Relaxed point defects in CaPd3Ga2 (P6/mmm)

Each is one defect in a periodic cell, named by the atoms that it adds and removes. Nearby atoms may have rearranged, and its site needn't be the most stable one. Unless it was free, the lattice is the bulk crystal's, which may come from another functional.

One Ga vacancy (Ca9Ga17Pd27), relaxed in r2SCAN:
53
Lattice="-8.4001 -4.8498 0 8.4001 -4.8498 0 0 0 11.7865" pbc="T T T"
Ca 0 -9.505 0
Ca -2.632 -4.947 0
Ca 2.632 -4.947 0
Ga -5.534 -3.271 0
Ga 5.534 -3.271 0
Ga 0 -3.157 0
Ga -2.8 -1.617 0
Ga 2.8 -1.617 0
Pd -1.38 -7.263 1.882
Pd 1.38 -7.263 1.882
Pd 0 -4.872 1.882
Pd -4.201 -7.273 1.976
Pd 4.201 -7.273 1.976
Pd -5.601 -4.851 1.976
Pd 5.601 -4.851 1.976
Pd -1.401 -2.425 1.976
Pd 1.401 -2.425 1.976
Ga -2.744 -8.05 3.903
Ga 2.744 -8.05 3.903
Ga 0 -6.466 3.881
Ca -2.823 -4.836 3.914
Ca 2.823 -4.836 3.914
Ga 0 -3.298 3.903
Ga -2.8 -1.617 3.941
Ga 2.8 -1.617 3.941
Ca 0 -0.027 3.914
Pd -4.173 -7.253 5.893
Pd -1.385 -7.266 5.893
Pd 1.385 -7.266 5.893
Pd 4.173 -7.253 5.893
Pd 0 -4.867 5.893
Pd -5.632 -4.837 5.893
Pd 5.632 -4.837 5.893
Pd -1.405 -2.459 5.893
Pd 1.405 -2.459 5.893
Ga -2.8 -1.617 7.846
Ga 2.8 -1.617 7.846
Ga -2.744 -8.05 7.883
Ga 2.744 -8.05 7.883
Ga 0 -6.466 7.906
Ca -2.823 -4.836 7.872
Ca 2.823 -4.836 7.872
Ga 0 -3.298 7.883
Ca 0 -0.027 7.872
Pd -4.201 -7.273 9.81
Pd 4.201 -7.273 9.81
Pd -5.601 -4.851 9.81
Pd 5.601 -4.851 9.81
Pd -1.401 -2.425 9.81
Pd 1.401 -2.425 9.81
Pd -1.38 -7.263 9.904
Pd 1.38 -7.263 9.904
Pd 0 -4.872 9.904
